Relaxed structures: Rb2CdF4

Films of Rb2CdF4 with (001) faces were cut to different thicknesses. Each has the bulk's composition, and bare surfaces. Indices refer to the conventional cell of the ordered crystal (I4/mmm). The in-plane lattice was held at the bulk's, and all atoms relaxed.

Rb2CdF4 (I4/mmm), relaxed in r2SCAN+rVV10 (our DFT code):
{"group": "I4/mmm", "cell": {"a": 4.38, "c": 13.813}, "sites": [["Cd", "2a", 0, 0, 0], ["F", "4c", 0, 0.5, 0], ["F", "4e", 0, 0, 0.1599], ["Rb", "4e", 0, 0, 0.3553]]}

Rb2CdF4 (I4/mmm), relaxed in PBEsol+D3 (SIESTA):
{"group": "I4/mmm", "cell": {"a": 4.404, "c": 13.808}, "sites": [["Cd", "2a", 0, 0, 0], ["F", "4c", 0, 0.5, 0], ["F", "4e", 0, 0, 0.1602], ["Rb", "4e", 0, 0, 0.3548]]}

The (001) surface of Rb2CdF4 (I4/mmm), 6.9 Å film, relaxed in HSE06 (our DFT code):
7
Lattice="4.4475 0 0 0 4.4475 0 0 0 17.4033" pbc="T T F"
F 2.224 2.224 6.505
Rb 0 0 6.668
F 2.224 0 8.702
F 0 2.224 8.702
Cd 2.224 2.224 8.702
Rb 0 0 10.735
F 2.224 2.224 10.898

The (001) surface of Rb2CdF4 (I4/mmm), 6.9 Å film, relaxed in PBEsol (our DFT code):
7
Lattice="4.4176 0 0 0 4.4176 0 0 0 17.4033" pbc="T T F"
F 2.209 2.209 6.518
Rb 0 0 6.72
F 2.209 0 8.702
F 0 2.209 8.702
Cd 2.209 2.209 8.702
Rb 0 0 10.683
F 2.209 2.209 10.885

The (001) surface of Rb2CdF4 (I4/mmm), 6.9 Å film, relaxed in r2SCAN (our DFT code):
7
Lattice="4.4104 0 0 0 4.4104 0 0 0 17.4033" pbc="T T F"
F 2.205 2.205 6.508
Rb 0 0 6.692
F 2.205 0 8.702
F 0 2.205 8.702
Cd 2.205 2.205 8.702
Rb 0 0 10.712
F 2.205 2.205 10.895

The (001) surface of Rb2CdF4 (I4/mmm), 6.9 Å film, relaxed in r2SCAN+rVV10 (our DFT code):
7
Lattice="4.3798 0 0 0 4.3798 0 0 0 17.4033" pbc="T T F"
F 2.19 2.19 6.508
Rb 0 0 6.699
F 2.19 0 8.702
F 0 2.19 8.702
Cd 2.19 2.19 8.702
Rb 0 0 10.705
F 2.19 2.19 10.896

The (001) surface of Rb2CdF4 (I4/mmm), 6.9 Å film, relaxed in PBEsol+D3 (SIESTA):
7
Lattice="4.404 0 0 0 4.404 0 0 0 17.4033" pbc="T T F"
F 2.202 2.202 6.5
Rb 0 0 6.689
F 2.202 0 8.702
F 0 2.202 8.702
Cd 2.202 2.202 8.702
Rb 0 0 10.714
F 2.202 2.202 10.903

The (001) surface of Rb2CdF4 (I4/mmm), 13.8 Å film, relaxed in HSE06 (our DFT code):
14
Lattice="4.4475 0 0 0 4.4475 0 0 0 24.2932" pbc="T T F"
F 2.224 2.224 6.449
Rb 0 0 6.618
F 2.224 0 8.644
F 0 2.224 8.644
Cd 2.224 2.224 8.644
Rb 0 0 10.69
F 2.224 2.224 10.863
F 0 0 13.431
Rb 2.224 2.224 13.603
Cd 0 0 15.65
F 2.224 0 15.649
F 0 2.224 15.649
Rb 2.224 2.224 17.675
F 0 0 17.844

The (001) surface of Rb2CdF4 (I4/mmm), 13.8 Å film, relaxed in PBEsol (our DFT code):
14
Lattice="4.4176 0 0 0 4.4176 0 0 0 24.2932" pbc="T T F"
F 2.209 2.209 6.516
Rb 0 0 6.724
F 2.209 0 8.698
F 0 2.209 8.698
Cd 2.209 2.209 8.696
Rb 0 0 10.695
F 2.209 2.209 10.901
F 0 0 13.392
Rb 2.209 2.209 13.599
Cd 0 0 15.597
F 2.209 0 15.595
F 0 2.209 15.595
Rb 2.209 2.209 17.569
F 0 0 17.778

The (001) surface of Rb2CdF4 (I4/mmm), 13.8 Å film, relaxed in r2SCAN (our DFT code):
14
Lattice="4.4104 0 0 0 4.4104 0 0 0 24.2932" pbc="T T F"
F 2.205 2.205 6.475
Rb 0 0 6.665
F 2.205 0 8.668
F 0 2.205 8.668
Cd 2.205 2.205 8.667
Rb 0 0 10.687
F 2.205 2.205 10.881
F 0 0 13.412
Rb 2.205 2.205 13.606
Cd 0 0 15.626
F 2.205 0 15.626
F 0 2.205 15.626
Rb 2.205 2.205 17.629
F 0 0 17.818

The (001) surface of Rb2CdF4 (I4/mmm), 13.8 Å film, relaxed in r2SCAN+rVV10 (our DFT code):
14
Lattice="4.3798 0 0 0 4.3798 0 0 0 24.2932" pbc="T T F"
F 2.19 2.19 6.495
Rb 0 0 6.692
F 2.19 0 8.688
F 0 2.19 8.688
Cd 2.19 2.19 8.687
Rb 0 0 10.695
F 2.19 2.19 10.898
F 0 0 13.395
Rb 2.19 2.19 13.598
Cd 0 0 15.607
F 2.19 0 15.605
F 0 2.19 15.605
Rb 2.19 2.19 17.601
F 0 0 17.798

The (001) surface of Rb2CdF4 (I4/mmm), 13.8 Å film, relaxed in PBEsol+D3 (SIESTA):
14
Lattice="4.404 0 0 0 4.404 0 0 0 24.2932" pbc="T T F"
F 2.202 2.202 6.487
Rb 0 0 6.686
F 2.202 0 8.69
F 0 2.202 8.69
Cd 2.202 2.202 8.685
Rb 0 0 10.704
F 2.202 2.202 10.901
F 0 0 13.392
Rb 2.202 2.202 13.589
Cd 0 0 15.609
F 2.202 0 15.603
F 0 2.202 15.603
Rb 2.202 2.202 17.607
F 0 0 17.806

The (001) surface of Rb2CdF4 (I4/mmm), 20.7 Å film, relaxed in HSE06 (our DFT code):
21
Lattice="4.4475 0 0 0 4.4475 0 0 0 31.1832" pbc="T T F"
F 2.224 2.224 6.397
Rb 0 0 6.565
F 2.224 0 8.591
F 0 2.224 8.591
Cd 2.224 2.224 8.591
Rb 0 0 10.636
F 2.224 2.224 10.81
F 0 0 13.376
Rb 2.224 2.224 13.552
Cd 0 0 15.592
F 2.224 0 15.592
F 0 2.224 15.592
Rb 2.224 2.224 17.631
F 0 0 17.808
F 2.224 2.224 20.374
Rb 0 0 20.547
F 2.224 0 22.592
F 0 2.224 22.592
Cd 2.224 2.224 22.592
Rb 0 0 24.619
F 2.224 2.224 24.787

The (001) surface of Rb2CdF4 (I4/mmm), 20.7 Å film, relaxed in PBEsol (our DFT code):
21
Lattice="4.4176 0 0 0 4.4176 0 0 0 31.1832" pbc="T T F"
F 2.209 2.209 6.517
Rb 0 0 6.725
F 2.209 0 8.699
F 0 2.209 8.699
Cd 2.209 2.209 8.697
Rb 0 0 10.694
F 2.209 2.209 10.902
F 0 0 13.39
Rb 2.209 2.209 13.601
Cd 0 0 15.592
F 2.209 0 15.592
F 0 2.209 15.592
Rb 2.209 2.209 17.582
F 0 0 17.793
F 2.209 2.209 20.282
Rb 0 0 20.49
F 2.209 0 22.485
F 0 2.209 22.485
Cd 2.209 2.209 22.486
Rb 0 0 24.459
F 2.209 2.209 24.667

The (001) surface of Rb2CdF4 (I4/mmm), 20.7 Å film, relaxed in r2SCAN (our DFT code):
21
Lattice="4.4104 0 0 0 4.4104 0 0 0 31.1832" pbc="T T F"
F 2.205 2.205 6.445
Rb 0 0 6.634
F 2.205 0 8.637
F 0 2.205 8.637
Cd 2.205 2.205 8.637
Rb 0 0 10.656
F 2.205 2.205 10.851
F 0 0 13.379
Rb 2.205 2.205 13.577
Cd 0 0 15.592
F 2.205 0 15.592
F 0 2.205 15.592
Rb 2.205 2.205 17.606
F 0 0 17.804
F 2.205 2.205 20.332
Rb 0 0 20.527
F 2.205 0 22.547
F 0 2.205 22.547
Cd 2.205 2.205 22.546
Rb 0 0 24.549
F 2.205 2.205 24.738

The (001) surface of Rb2CdF4 (I4/mmm), 20.7 Å film, relaxed in r2SCAN+rVV10 (our DFT code):
21
Lattice="4.3798 0 0 0 4.3798 0 0 0 31.1832" pbc="T T F"
F 2.19 2.19 6.488
Rb 0 0 6.685
F 2.19 0 8.681
F 0 2.19 8.681
Cd 2.19 2.19 8.68
Rb 0 0 10.686
F 2.19 2.19 10.891
F 0 0 13.383
Rb 2.19 2.19 13.592
Cd 0 0 15.592
F 2.19 0 15.592
F 0 2.19 15.592
Rb 2.19 2.19 17.592
F 0 0 17.8
F 2.19 2.19 20.292
Rb 0 0 20.497
F 2.19 0 22.503
F 0 2.19 22.503
Cd 2.19 2.19 22.504
Rb 0 0 24.498
F 2.19 2.19 24.695

The (001) surface of Rb2CdF4 (I4/mmm), 20.7 Å film, relaxed in PBEsol+D3 (SIESTA):
21
Lattice="4.404 0 0 0 4.404 0 0 0 31.1832" pbc="T T F"
F 2.202 2.202 6.481
Rb 0 0 6.68
F 2.202 0 8.682
F 0 2.202 8.682
Cd 2.202 2.202 8.677
Rb 0 0 10.696
F 2.202 2.202 10.895
F 0 0 13.38
Rb 2.202 2.202 13.585
Cd 0 0 15.592
F 2.202 0 15.592
F 0 2.202 15.592
Rb 2.202 2.202 17.598
F 0 0 17.803
F 2.202 2.202 20.289
Rb 0 0 20.487
F 2.202 0 22.501
F 0 2.202 22.501
Cd 2.202 2.202 22.506
Rb 0 0 24.504
F 2.202 2.202 24.703
